Relaxed structures from a DFT study of these cases:
- tetrakis(dimethylamido)hafnium adsorbed on a full inhibitor layer of ethanol (bound by EtOH + OH* → C2H5O* + H2O; 4.7 per nm²) on amorphous Ta2O5 with 4.7 OH per nm²
- the reaction [C2H5O]* + Hf(NMe2)4 → NMe2* + [C2H5O]Hf(NMe2)3 (Hf(NMe2)4 = tetrakis(dimethylamido)hafnium) at a full inhibitor layer of ethanol (bound by EtOH + OH* → C2H5O* + H2O; 4.7 per nm²) on amorphous Ta2O5 with 4.7 OH per nm²
- tetrakis(dimethylamido)hafnium adsorbed on a full inhibitor layer of ethanol (bound by EtOH + OH* → C2H5O* + H2O; 4.7 per nm²), less one molecule per cell, on amorphous Ta2O5 with 4.7 OH per nm²
- the reaction O-H* + Hf(NMe2)4 → O-Hf(NMe2)3* + HNMe2 (Hf(NMe2)4 = tetrakis(dimethylamido)hafnium) at a full inhibitor layer of ethanol (bound by EtOH + OH* → C2H5O* + H2O; 4.7 per nm²), less one molecule per cell, on amorphous Ta2O5 with 4.7 OH per nm²
- the reaction [C2H5O]* + Hf(NMe2)4 → NMe2* + [C2H5O]Hf(NMe2)3 (Hf(NMe2)4 = tetrakis(dimethylamido)hafnium) at a full inhibitor layer of ethanol (bound by EtOH + OH* → C2H5O* + H2O; 4.7 per nm²), less one molecule per cell, on amorphous Ta2O5 with 4.7 OH per nm²

They can include metastable forms and reference structures, such as a clean host or a free molecule. Learned potentials proposed many of the starting structures, and made any amorphous part.

A slab (C10H32O66Ta24), relaxed in r2SCAN+rVV10 with the first 49 atoms held:
132
Lattice="11.1278 0 0 -0.443 11.4116 0 0 0 27.5" pbc="T T F"
H 3.724 9.519 6
H 2.882 7.387 6.176
O 2.842 9.295 6.318
O 2.924 6.495 6.567
H 0.595 9.244 6.573
H 1.854 0.684 7.546
O 0.745 9.534 7.479
H 6.773 5.905 7.679
O 9.882 7.999 7.74
O 7.698 6.181 7.752
O 4.599 10.291 7.785
O 2.536 0.328 8.125
O 4.84 5.154 8.054
Ta 2.679 9.712 8.248
Ta 3.183 6.081 8.387
O 7.596 0.341 8.471
O 9.711 10.951 8.577
H 5.228 4.593 8.747
O 1.61 5.16 8.701
O 10.525 2.332 8.774
O 10.202 5.142 8.752
Ta 9.133 6.652 8.841
O 3.209 7.957 8.753
Ta 5.841 0.005 9.033
O 1.934 2.64 8.963
Ta 10.502 9.309 9.037
O 4.866 1.625 9.154
Ta 9.224 1.087 9.33
Ta 0.371 3.85 9.551
O 7.918 2.576 9.663
O 1.227 9.525 9.707
Ta 3.028 1.444 9.814
O 8.508 8.423 9.819
O 3.427 10.754 9.916
O -0.254 7.551 10.129
O 3.652 5.793 10.381
O 8.093 5.995 10.474
O 5.946 4.169 10.618
O 5.814 10.594 10.649
Ta 7.89 4.029 10.814
O 9.86 3.814 10.904
O 9.649 0.663 11.041
O 5.704 8.032 10.97
O 10.435 9.963 11.014
O 1.763 1.004 11.234
O 3.557 2.826 11.165
O 1.224 3.877 11.188
Ta 7.494 7.897 11.373
O 2.809 8.551 11.393
Ta 4.32 4.612 11.555
Ta 0.816 8.4 11.56
Ta 4.371 9.523 11.612
Ta -0.196 11.392 12.209
O 1.251 6.754 12.437
O 7.722 9.404 12.459
O 3.784 11.222 12.504
O -0.047 2.016 12.554
O 8.004 3.504 12.582
Ta 1.945 2.727 12.708
O 10.231 8.096 12.743
O 1.004 9.978 12.718
O 2.906 4.627 12.935
O 5.369 5.516 12.9
Ta 10.048 3.588 12.952
O 9.936 5.437 12.987
O 7.689 6.838 13.018
O 4.809 9.014 13.364
O 3.566 2.328 13.678
O 9.717 11.1 13.691
O 1.642 0.882 13.772
O 0.755 3.925 13.796
Ta 3.496 0.405 14.076
Ta 1.745 5.826 14.088
Ta 9.652 7.004 14.088
Ta 8.21 10.156 14.168
O 6.664 11.254 14.216
Ta 6.473 5.963 14.339
O 2.937 7.268 14.385
O 9.4 3.164 14.735
O 0.131 6.601 14.974
O 8.673 8.493 14.971
O 2.923 10.122 14.991
O 8.33 5.69 15.164
Ta 4.037 8.574 15.172
O 6.283 4.312 15.29
O 5.602 7.224 15.293
O 4.838 0.866 15.456
O 2.397 4.984 15.654
H 3.871 3.596 15.882
Ta 8.046 3.776 15.861
Ta 6.543 0.351 16.023
H 1.623 2.461 16.029
O 8.088 10.87 16.113
O 5.471 9.763 16.184
H 11.101 0.226 16.257
O 7.356 2.06 16.277
C 3.046 4.031 16.456
H 0.826 8.831 16.542
C 2.078 2.947 16.895
O 3.399 8.134 16.903
H 5.56 9.473 17.099
H 9.39 9.644 17.114
C 10.53 0.282 17.186
H 10.485 5.271 17.244
C 8.983 10.656 17.206
H 10.114 1.288 17.27
H 3.474 4.544 17.328
H 1.961 6.743 17.295
H 2.604 2.192 17.485
H 1.272 3.365 17.504
O 8.703 4.26 17.548
C 1.165 8.73 17.575
C 2.292 7.72 17.667
O 6.435 0.158 17.944
H 9.163 6.222 17.936
H 1.497 9.71 17.925
H 0.085 0.119 18.022
C 9.659 5.246 17.963
H 8.401 10.712 18.13
H 0.321 8.405 18.189
H 5.425 2.63 18.281
H 2.618 7.598 18.707
H 7.638 1.6 18.791
C 6.709 1.057 19.004
C 5.567 2.037 19.187
C 10.154 4.914 19.35
H 4.638 1.504 19.399
H 10.641 3.938 19.361
H 10.879 5.665 19.672
H 6.861 0.47 19.916
H 5.776 2.717 20.016
H 9.328 4.898 20.062

A slab (C18H56HfN4O66Ta24), relaxed in r2SCAN+rVV10 with the first 49 atoms held:
169
Lattice="11.1278 0 0 -0.443 11.4116 0 0 0 32.5" pbc="T T F"
H 3.724 9.519 6
H 2.882 7.387 6.176
O 2.842 9.295 6.318
O 2.924 6.495 6.567
H 0.595 9.244 6.573
H 1.854 0.684 7.546
O 0.745 9.534 7.479
H 6.773 5.905 7.679
O 9.882 7.999 7.74
O 7.698 6.181 7.752
O 4.599 10.291 7.785
O 2.536 0.328 8.125
O 4.84 5.154 8.054
Ta 2.679 9.712 8.248
Ta 3.183 6.081 8.387
O 7.596 0.341 8.471
O 9.711 10.951 8.577
H 5.228 4.593 8.747
O 1.61 5.16 8.701
O 10.525 2.332 8.774
O 10.202 5.142 8.752
Ta 9.133 6.652 8.841
O 3.209 7.957 8.753
Ta 5.841 0.005 9.033
O 1.934 2.64 8.963
Ta 10.502 9.309 9.037
O 4.866 1.625 9.154
Ta 9.224 1.087 9.33
Ta 0.371 3.85 9.551
O 7.918 2.576 9.663
O 1.227 9.525 9.707
Ta 3.028 1.444 9.814
O 8.508 8.423 9.819
O 3.427 10.754 9.916
O -0.254 7.551 10.129
O 3.652 5.793 10.381
O 8.093 5.995 10.474
O 5.946 4.169 10.618
O 5.814 10.594 10.649
Ta 7.89 4.029 10.814
O 9.86 3.814 10.904
O 9.649 0.663 11.041
O 5.704 8.032 10.97
O 10.435 9.963 11.014
O 1.763 1.004 11.234
O 3.557 2.826 11.165
O 1.224 3.877 11.188
Ta 7.494 7.897 11.373
O 2.809 8.551 11.393
Ta 4.328 4.619 11.556
Ta 0.81 8.402 11.573
Ta 4.367 9.52 11.61
Ta -0.207 11.392 12.216
O -0.037 2.012 12.54
O 1.29 6.775 12.466
O 7.752 9.393 12.461
O 3.806 11.207 12.512
O 8 3.509 12.58
Ta 1.952 2.726 12.702
O 1.01 9.989 12.714
O 10.26 8.098 12.794
Ta 10.075 3.592 12.935
O 2.909 4.629 12.926
O 9.937 5.447 12.923
O 5.356 5.56 12.891
O 7.686 6.836 13.011
O 4.77 8.978 13.384
O 3.592 2.332 13.652
O 9.702 11.103 13.691
O 1.651 0.904 13.783
O 0.761 3.927 13.79
Ta 3.512 0.427 14.073
Ta 1.787 5.828 14.105
Ta 9.655 6.942 14.087
Ta 8.229 10.096 14.201
Ta 6.462 5.984 14.345
O 6.568 10.98 14.301
O 2.89 7.316 14.527
O 9.407 3.131 14.678
O 0.118 6.481 14.97
O 8.668 8.44 14.999
O 2.894 10.13 14.976
O 8.304 5.648 15.124
Ta 4.054 8.654 15.196
O 6.214 4.334 15.26
O 5.618 7.28 15.32
O 4.814 0.826 15.473
O 2.497 4.936 15.608
Ta 7.962 3.636 15.748
H 0.9 8.872 15.711
H 10.968 0.724 15.844
H 3.673 3.281 15.795
O 7.283 1.944 16.027
Ta 6.454 0.133 16.105
O 8.101 10.882 16.136
C 3.202 4.04 16.425
O 5.192 9.774 16.502
C 10.499 0.788 16.827
C 0.915 8.8 16.798
H 9.957 1.731 16.893
H 1.499 2.827 16.941
H 4.013 4.583 16.924
H 1.73 6.807 16.899
H 6.399 7.932 17.03
O 3.293 8.149 17.019
H 10.649 4.548 17.102
H -0.071 8.46 17.13
H 9.724 10.095 17.11
C 9.149 11.023 17.106
H 1.107 9.79 17.211
C 1.924 7.799 17.311
C 2.266 3.425 17.441
O 8.675 4.019 17.441
H 0.157 0.8 17.586
H 9.581 5.865 17.596
H 8.537 8.19 17.603
H 4.008 0.529 17.76
C 9.827 4.812 17.776
H 5.632 5.906 17.789
H 2.256 0.353 17.899
H 7.401 5.9 17.864
O 6.516 0.382 18.006
H 1.773 4.205 18.024
N 6.494 7.809 18.036
H 2.821 2.785 18.126
H 8.683 11.134 18.087
H 5.885 2.97 18.209
H 3.513 6.074 18.239
C 6.498 6.359 18.268
C 3.209 0.267 18.45
H 8.036 1.702 18.426
H 1.841 7.741 18.397
C 7.803 8.385 18.391
H 7.701 9.457 18.541
Hf 4.504 9.06 18.732
C 7.112 1.327 18.879
N 2.941 10.37 19.022
C 6.177 2.489 19.147
H 3.178 1.041 19.237
C 10.193 4.574 19.22
C 3.467 6.122 19.324
H 6.446 6.156 19.339
H 8.156 7.945 19.322
H 10.466 3.53 19.383
H -0.083 5.199 19.494
H 0.888 10.218 19.511
H 2.438 5.867 19.626
H 5.271 2.158 19.656
H 4.113 5.326 19.728
H 7.37 0.809 19.806
H 6.678 3.232 19.772
N 3.852 7.426 19.815
H 9.356 4.823 19.874
C 1.883 10.134 19.983
H 1.959 9.142 20.425
N 5.523 9.754 20.41
H 4.942 0.165 20.62
H 6.575 7.963 20.765
H 1.906 10.875 20.799
C 6.455 8.963 21.186
C 5.129 10.904 21.198
C 3.702 7.423 21.259
H 7.451 9.43 21.252
H 2.675 7.143 21.543
H 6.442 0.06 21.565
H 4.369 6.688 21.736
H 3.911 8.402 21.684
H 4.565 10.601 22.099
H 6.102 8.832 22.221

A slab (C16H49HfN3O66Ta24), relaxed in r2SCAN+rVV10 with the first 49 atoms held:
159
Lattice="11.1278 0 0 -0.443 11.4116 0 0 0 32.5" pbc="T T F"
H 3.724 9.519 6
H 2.882 7.387 6.176
O 2.842 9.295 6.318
O 2.924 6.495 6.567
H 0.595 9.244 6.573
H 1.854 0.684 7.546
O 0.745 9.534 7.479
H 6.773 5.905 7.679
O 9.882 7.999 7.74
O 7.698 6.181 7.752
O 4.599 10.291 7.785
O 2.536 0.328 8.125
O 4.84 5.154 8.054
Ta 2.679 9.712 8.248
Ta 3.183 6.081 8.387
O 7.596 0.341 8.471
O 9.711 10.951 8.577
H 5.228 4.593 8.747
O 1.61 5.16 8.701
O 10.525 2.332 8.774
O 10.202 5.142 8.752
Ta 9.133 6.652 8.841
O 3.209 7.957 8.753
Ta 5.841 0.005 9.033
O 1.934 2.64 8.963
Ta 10.502 9.309 9.037
O 4.866 1.625 9.154
Ta 9.224 1.087 9.33
Ta 0.371 3.85 9.551
O 7.918 2.576 9.663
O 1.227 9.525 9.707
Ta 3.028 1.444 9.814
O 8.508 8.423 9.819
O 3.427 10.754 9.916
O -0.254 7.551 10.129
O 3.652 5.793 10.381
O 8.093 5.995 10.474
O 5.946 4.169 10.618
O 5.814 10.594 10.649
Ta 7.89 4.029 10.814
O 9.86 3.814 10.904
O 9.649 0.663 11.041
O 5.704 8.032 10.97
O 10.435 9.963 11.014
O 1.763 1.004 11.234
O 3.557 2.826 11.165
O 1.224 3.877 11.188
Ta 7.494 7.897 11.373
O 2.809 8.551 11.393
Ta 4.322 4.614 11.558
Ta 0.806 8.399 11.579
Ta 4.367 9.518 11.585
Ta -0.208 11.401 12.206
O -0.051 2.024 12.539
O 1.303 6.8 12.517
O 7.743 9.396 12.453
O 3.786 11.2 12.486
O 7.996 3.508 12.582
Ta 1.936 2.738 12.705
O 1.011 9.992 12.71
O 10.248 8.084 12.774
O 5.367 5.536 12.886
Ta 10.043 3.586 12.965
O 2.909 4.639 12.952
O 9.938 5.435 12.967
O 7.692 6.832 13.016
O 4.797 8.984 13.358
O 3.572 2.312 13.64
O 9.71 11.098 13.686
O 1.618 0.898 13.775
O 0.756 3.927 13.804
Ta 3.47 0.401 14.038
Ta 9.648 6.969 14.104
Ta 1.783 5.826 14.151
Ta 8.218 10.13 14.181
O 6.609 11.133 14.2
Ta 6.481 5.945 14.338
O 9.382 3.118 14.72
O 2.94 7.246 14.653
O 0.12 6.547 14.987
O 8.673 8.472 14.982
O 2.918 10.111 14.957
O 6.246 4.267 15.239
O 8.316 5.641 15.158
Ta 4.118 8.65 15.161
O 5.628 7.226 15.285
O 4.812 0.832 15.408
O 2.34 4.878 15.703
H 2.308 2.84 15.833
Ta 7.976 3.675 15.83
Ta 6.475 0.23 16.001
H 10.949 0.688 15.988
O 8.084 10.91 16.091
O 7.311 1.957 16.232
H 0.954 8.759 16.172
O 5.461 9.708 16.265
C 2.495 3.715 16.467
H 3.537 3.657 16.803
C 10.475 0.677 16.972
H 9.962 1.627 17.122
H 4.351 6.205 17.128
O 3.511 8.409 17.083
H 9.625 9.973 17.057
C 9.083 10.92 17.121
H 2.176 6.842 17.191
H 0.504 3.686 17.275
C 1.099 8.705 17.251
O 8.586 4.122 17.532
H 10.135 5.482 17.495
C 1.534 3.709 17.638
C 2.298 7.848 17.601
H 1.212 9.72 17.635
H 0.13 0.595 17.731
H 0.202 8.26 17.693
H 5.593 2.799 17.808
H 5.621 5.204 17.833
O 6.137 0.125 17.947
H 8.146 8.123 17.961
C 9.282 5.221 18.131
C 4.82 5.924 18.065
H 8.556 10.944 18.079
H 8.598 6.069 18.151
H 1.699 2.824 18.258
H 1.67 4.597 18.26
Hf 5.277 9.093 18.36
H 3.138 11.249 18.513
H 4.078 5.37 18.667
H 2.421 7.768 18.686
H 4.383 2.037 18.843
C 5.433 2.321 18.774
N 5.352 7.059 18.794
H 7.391 1.433 18.93
C 6.341 1.122 18.955
C 8.23 8.48 18.993
H 9.174 9.043 19.065
N 7.093 9.291 19.356
H 10.379 3.965 19.491
C 9.729 4.841 19.521
C 3.038 10.853 19.528
H 5.641 3.06 19.553
H 2.008 10.478 19.642
H 8.343 7.606 19.656
H 6.69 5.771 19.817
N 4.006 9.811 19.777
H 6.149 0.644 19.918
H 10.285 5.668 19.966
C 5.925 6.539 20.02
H 3.592 0.282 20.231
H 8.87 4.619 20.156
H 5.154 6.048 20.638
H 6.383 7.327 20.618
C 7.327 9.908 20.641
H 8.146 10.647 20.606
H 6.43 10.412 21.004
C 3.799 9.209 21.074
H 2.803 8.745 21.155
H 4.543 8.436 21.272
H 7.619 9.162 21.403
H 3.87 9.957 21.879

A slab (C10H32O66Ta24), relaxed in r2SCAN+rVV10 with the first 49 atoms held:
132
Lattice="11.1278 0 0 -0.443 11.4116 0 0 0 27.5" pbc="T T F"
H 3.724 9.519 6
H 2.882 7.387 6.176
O 2.842 9.295 6.318
O 2.924 6.495 6.567
H 0.595 9.244 6.573
H 1.854 0.684 7.546
O 0.745 9.534 7.479
H 6.773 5.905 7.679
O 9.882 7.999 7.74
O 7.698 6.181 7.752
O 4.599 10.291 7.785
O 2.536 0.328 8.125
O 4.84 5.154 8.054
Ta 2.679 9.712 8.248
Ta 3.183 6.081 8.387
O 7.596 0.341 8.471
O 9.711 10.951 8.577
H 5.228 4.593 8.747
O 1.61 5.16 8.701
O 10.525 2.332 8.774
O 10.202 5.142 8.752
Ta 9.133 6.652 8.841
O 3.209 7.957 8.753
Ta 5.841 0.005 9.033
O 1.934 2.64 8.963
Ta 10.502 9.309 9.037
O 4.866 1.625 9.154
Ta 9.224 1.087 9.33
Ta 0.371 3.85 9.551
O 7.918 2.576 9.663
O 1.227 9.525 9.707
Ta 3.028 1.444 9.814
O 8.508 8.423 9.819
O 3.427 10.754 9.916
O -0.254 7.551 10.129
O 3.652 5.793 10.381
O 8.093 5.995 10.474
O 5.946 4.169 10.618
O 5.814 10.594 10.649
Ta 7.89 4.029 10.814
O 9.86 3.814 10.904
O 9.649 0.663 11.041
O 5.704 8.032 10.97
O 10.435 9.963 11.014
O 1.763 1.004 11.234
O 3.557 2.826 11.165
O 1.224 3.877 11.188
Ta 7.494 7.897 11.373
O 2.809 8.551 11.393
Ta 4.319 4.612 11.554
Ta 0.817 8.4 11.558
Ta 4.372 9.518 11.609
Ta -0.192 11.393 12.207
O 1.241 6.754 12.432
O 7.716 9.414 12.451
O 3.786 11.225 12.501
O -0.046 2.02 12.562
O 8.005 3.504 12.585
Ta 1.944 2.73 12.711
O 10.213 8.101 12.735
O 1.001 9.974 12.722
O 2.908 4.625 12.937
O 5.367 5.512 12.902
Ta 10.041 3.59 12.967
O 9.924 5.439 13.002
O 7.678 6.843 13.019
O 4.798 9.001 13.35
O 3.574 2.33 13.688
O 9.726 11.106 13.694
O 1.653 0.882 13.768
O 0.76 3.931 13.794
Ta 3.512 0.414 14.073
Ta 1.745 5.833 14.088
Ta 9.647 7.018 14.09
Ta 8.203 10.179 14.145
O 6.722 11.336 14.206
Ta 6.471 5.964 14.338
O 2.966 7.253 14.347
O 9.421 3.195 14.761
O 0.136 6.63 14.965
O 8.65 8.503 14.968
O 2.936 10.132 15.013
O 8.314 5.722 15.179
Ta 4.024 8.576 15.173
O 6.304 4.293 15.275
O 5.598 7.206 15.321
O 4.869 0.833 15.454
O 2.393 5 15.659
H 3.86 3.608 15.894
Ta 8.052 3.803 15.884
Ta 6.58 0.371 16.047
H 1.616 2.47 16.025
O 5.567 9.701 16.033
O 8.065 10.832 16.142
H 0.02 0.042 16.194
O 7.405 2.063 16.269
H 6.247 9.114 16.384
C 3.032 4.043 16.462
H 0.727 8.651 16.493
C 2.059 2.961 16.894
O 3.361 8.138 16.887
C 10.572 0.223 17.105
H 10.197 1.248 17.073
H 9.337 9.62 17.204
C 8.98 10.656 17.228
H 3.456 4.553 17.338
H 9.356 6.896 17.373
H 2.58 2.208 17.493
H 1.244 3.381 17.489
H 1.984 6.752 17.465
C 1.111 8.726 17.512
O 8.65 4.269 17.588
C 2.279 7.78 17.709
H 1.414 9.757 17.692
O 6.321 0.139 17.915
H 3.327 10.872 17.947
H 0.114 0.128 17.962
H 0.307 8.474 18.207
H 8.425 10.815 18.157
H 10.575 5.971 18.259
C 9.567 6.383 18.313
C 8.555 5.291 18.573
H 7.537 5.693 18.574
H 5.407 9.66 18.565
H 2.62 7.798 18.752
C 5.259 10.707 18.857
C 3.778 11.015 18.93
H 9.529 7.116 19.122
H 4.061 0.636 19.243
H 8.73 4.815 19.542
H 3.281 10.35 19.641
H 5.744 10.863 19.827

A slab (C18H56HfN4O66Ta24), relaxed in r2SCAN+rVV10 with the first 49 atoms held:
169
Lattice="11.1278 0 0 -0.443 11.4116 0 0 0 32.5" pbc="T T F"
H 3.724 9.519 6
H 2.882 7.387 6.176
O 2.842 9.295 6.318
O 2.924 6.495 6.567
H 0.595 9.244 6.573
H 1.854 0.684 7.546
O 0.745 9.534 7.479
H 6.773 5.905 7.679
O 9.882 7.999 7.74
O 7.698 6.181 7.752
O 4.599 10.291 7.785
O 2.536 0.328 8.125
O 4.84 5.154 8.054
Ta 2.679 9.712 8.248
Ta 3.183 6.081 8.387
O 7.596 0.341 8.471
O 9.711 10.951 8.577
H 5.228 4.593 8.747
O 1.61 5.16 8.701
O 10.525 2.332 8.774
O 10.202 5.142 8.752
Ta 9.133 6.652 8.841
O 3.209 7.957 8.753
Ta 5.841 0.005 9.033
O 1.934 2.64 8.963
Ta 10.502 9.309 9.037
O 4.866 1.625 9.154
Ta 9.224 1.087 9.33
Ta 0.371 3.85 9.551
O 7.918 2.576 9.663
O 1.227 9.525 9.707
Ta 3.028 1.444 9.814
O 8.508 8.423 9.819
O 3.427 10.754 9.916
O -0.254 7.551 10.129
O 3.652 5.793 10.381
O 8.093 5.995 10.474
O 5.946 4.169 10.618
O 5.814 10.594 10.649
Ta 7.89 4.029 10.814
O 9.86 3.814 10.904
O 9.649 0.663 11.041
O 5.704 8.032 10.97
O 10.435 9.963 11.014
O 1.763 1.004 11.234
O 3.557 2.826 11.165
O 1.224 3.877 11.188
Ta 7.494 7.897 11.373
O 2.809 8.551 11.393
Ta 4.318 4.604 11.554
Ta 0.818 8.408 11.552
Ta 4.373 9.516 11.598
Ta -0.194 11.397 12.209
O 1.255 6.759 12.423
O 7.695 9.411 12.475
O 3.776 11.21 12.5
O -0.057 2.02 12.574
O 7.997 3.517 12.581
Ta 1.934 2.729 12.716
O 10.231 8.11 12.729
O 1.016 9.986 12.71
O 5.386 5.46 12.911
Ta 10.022 3.593 12.98
O 2.908 4.62 12.954
O 9.962 5.443 12.987
O 7.707 6.82 13.001
O 4.818 9.001 13.337
O 3.571 2.304 13.665
O 9.748 11.067 13.71
O 1.641 0.88 13.776
O 0.758 3.922 13.814
Ta 3.498 0.391 14.07
Ta 1.724 5.839 14.078
Ta 9.647 7.022 14.074
O 7.284 0.08 14.214
Ta 8.201 10.187 14.156
Ta 6.514 5.9 14.332
O 2.97 7.248 14.35
O 9.361 3.248 14.752
O 8.632 8.487 14.947
O 0.137 6.638 14.97
O 2.954 10.113 15.032
Ta 4.059 8.559 15.143
O 8.387 5.712 15.182
O 6.372 4.296 15.336
O 5.641 7.181 15.261
O 4.897 0.842 15.4
H 4.016 3.824 15.375
O 2.385 5.016 15.673
O 5.619 9.747 15.917
Ta 6.605 0.439 16.027
Ta 8.15 3.877 16.056
C 3.385 4.171 16.194
O 8.053 10.776 16.196
H 2.07 2.467 16.274
H 10.679 1.849 16.395
O 7.396 2.138 16.365
H 6.202 9.175 16.429
H 0.164 4.215 16.519
H 10.372 9.354 16.552
C 2.796 2.975 16.917
H 4.019 4.754 16.876
O 3.579 8.081 16.903
H 7.598 6.882 16.986
H 3.592 2.27 17.159
H 0.957 7.523 17.172
H 8.031 9.043 17.321
C 8.483 10.043 17.346
C 10.245 1.976 17.394
C 10.723 4.321 17.448
C 9.985 9.901 17.412
H 9.475 1.221 17.525
N 9.651 3.307 17.546
H 10.321 5.337 17.485
H 10.479 10.872 17.454
H 2.291 3.261 17.841
O 7.853 4.99 17.753
H 5.384 6.151 17.832
H 3.289 10.666 17.779
O 6.259 0.143 17.879
H 3.026 6.395 17.911
C 7.516 6.373 17.948
C 2.943 7.485 17.997
C 1.491 7.902 18.045
H 11.026 1.82 18.146
H 5.744 3.612 18.076
H 1.417 8.99 18.052
H 8.103 10.564 18.228
H 0.313 4.201 18.273
H 10.248 9.344 18.313
C 6.134 6.525 18.528
H 5.431 9.646 18.527
H 8.267 6.796 18.625
H 5.927 7.584 18.704
C 5.189 10.685 18.789
C 3.685 10.871 18.776
H 5.126 2.203 18.933
H 1.014 7.517 18.949
H 3.466 7.788 18.914
H 3.86 0.479 19.059
C 5.521 3.216 19.066
H 4.717 3.833 19.501
Hf 8.601 3.762 19.486
H 6.045 5.993 19.477
H 3.216 10.184 19.484
H 8.316 0.809 19.787
H 5.601 10.879 19.787
H 10.017 0.304 19.885
N 6.695 3.204 19.913
H -0.124 5.69 19.851
H 10.135 7.174 20.269
C 9.234 0.905 20.377
N 9.611 2.295 20.512
N 9.073 5.376 20.628
C 10.305 6.127 20.569
H 0.544 1.929 20.856
H 5.973 1.627 21.129
C 6.375 2.649 21.215
C 10.805 2.434 21.314
H 9.047 0.444 21.36
H -0.068 3.487 21.447
H 7.907 6.968 21.395
H 10.811 6.152 21.546
C 8.181 5.927 21.63
H 5.611 3.252 21.729
H 7.259 5.346 21.691
H 7.262 2.609 21.852
H 10.675 1.992 22.314
H 8.649 5.931 22.625

A slab (C10H33NO65Ta24), relaxed in r2SCAN+rVV10 with the first 49 atoms held:
133
Lattice="11.1278 0 0 -0.443 11.4116 0 0 0 32.5" pbc="T T F"
H 3.724 9.519 6
H 2.882 7.387 6.176
O 2.842 9.295 6.318
O 2.924 6.495 6.567
H 0.595 9.244 6.573
H 1.854 0.684 7.546
O 0.745 9.534 7.479
H 6.773 5.905 7.679
O 9.882 7.999 7.74
O 7.698 6.181 7.752
O 4.599 10.291 7.785
O 2.536 0.328 8.125
O 4.84 5.154 8.054
Ta 2.679 9.712 8.248
Ta 3.183 6.081 8.387
O 7.596 0.341 8.471
O 9.711 10.951 8.577
H 5.228 4.593 8.747
O 1.61 5.16 8.701
O 10.525 2.332 8.774
O 10.202 5.142 8.752
Ta 9.133 6.652 8.841
O 3.209 7.957 8.753
Ta 5.841 0.005 9.033
O 1.934 2.64 8.963
Ta 10.502 9.309 9.037
O 4.866 1.625 9.154
Ta 9.224 1.087 9.33
Ta 0.371 3.85 9.551
O 7.918 2.576 9.663
O 1.227 9.525 9.707
Ta 3.028 1.444 9.814
O 8.508 8.423 9.819
O 3.427 10.754 9.916
O -0.254 7.551 10.129
O 3.652 5.793 10.381
O 8.093 5.995 10.474
O 5.946 4.169 10.618
O 5.814 10.594 10.649
Ta 7.89 4.029 10.814
O 9.86 3.814 10.904
O 9.649 0.663 11.041
O 5.704 8.032 10.97
O 10.435 9.963 11.014
O 1.763 1.004 11.234
O 3.557 2.826 11.165
O 1.224 3.877 11.188
Ta 7.494 7.897 11.373
O 2.809 8.551 11.393
Ta 4.322 4.615 11.555
Ta 0.818 8.402 11.556
Ta 4.372 9.518 11.611
Ta -0.194 11.396 12.205
O 1.239 6.755 12.431
O 7.715 9.416 12.451
O 3.78 11.227 12.499
O -0.045 2.019 12.557
O 8 3.504 12.584
Ta 1.943 2.731 12.706
O 10.216 8.106 12.734
O 1.002 9.977 12.72
O 2.909 4.627 12.934
O 5.359 5.537 12.897
Ta 10.04 3.587 12.971
O 9.923 5.439 12.996
O 7.68 6.844 13.021
O 4.788 9.006 13.356
O 3.57 2.33 13.689
O 9.723 11.106 13.694
O 1.647 0.883 13.767
O 0.762 3.933 13.789
Ta 3.501 0.414 14.069
Ta 1.742 5.83 14.083
Ta 9.647 7.016 14.079
Ta 8.204 10.174 14.146
O 6.709 11.321 14.208
Ta 6.452 5.975 14.347
O 2.953 7.259 14.355
O 9.431 3.184 14.75
O 0.129 6.621 14.964
O 8.648 8.502 14.967
O 2.928 10.14 15.021
O 8.317 5.706 15.175
Ta 4.01 8.579 15.183
O 6.26 4.335 15.292
O 5.594 7.237 15.324
O 4.86 0.839 15.455
O 2.396 4.992 15.649
H 3.838 3.578 15.904
Ta 8.042 3.809 15.863
Ta 6.567 0.373 16.035
H 1.568 2.482 16.029
O 5.536 9.722 16.071
O 8.061 10.84 16.14
H 0.035 0.011 16.171
O 7.395 2.083 16.244
H 6.219 9.133 16.414
C 3.013 4.03 16.464
H 0.741 8.689 16.511
C 2.017 2.97 16.896
O 3.332 8.131 16.889
H 10.225 1.252 17.007
C 10.586 0.223 17.074
H 9.325 9.633 17.217
C 8.981 10.673 17.223
H 3.44 4.54 17.338
H 9.269 6.224 17.279
H 1.975 6.677 17.333
H 2.519 2.211 17.503
H 1.207 3.41 17.484
C 1.065 8.618 17.551
N 8.659 4.243 17.681
C 2.251 7.682 17.67
H 0.124 0.143 17.936
O 6.353 0.189 17.918
H 1.317 9.619 17.903
H 3.406 10.722 17.966
C 9.275 5.501 18.09
H 0.232 8.237 18.147
H 8.434 10.856 18.153
H 10.315 5.333 18.398
H 8.151 2.366 18.507
H 5.575 9.708 18.645
H 2.586 7.614 18.712
C 8.64 3.295 18.792
H 8.733 5.926 18.945
C 5.342 10.752 18.889
C 3.842 10.946 18.941
H 9.664 3.072 19.119
H 4.043 0.565 19.208
H 8.102 3.726 19.645
H 3.395 10.278 19.681
H 5.804 10.983 19.856
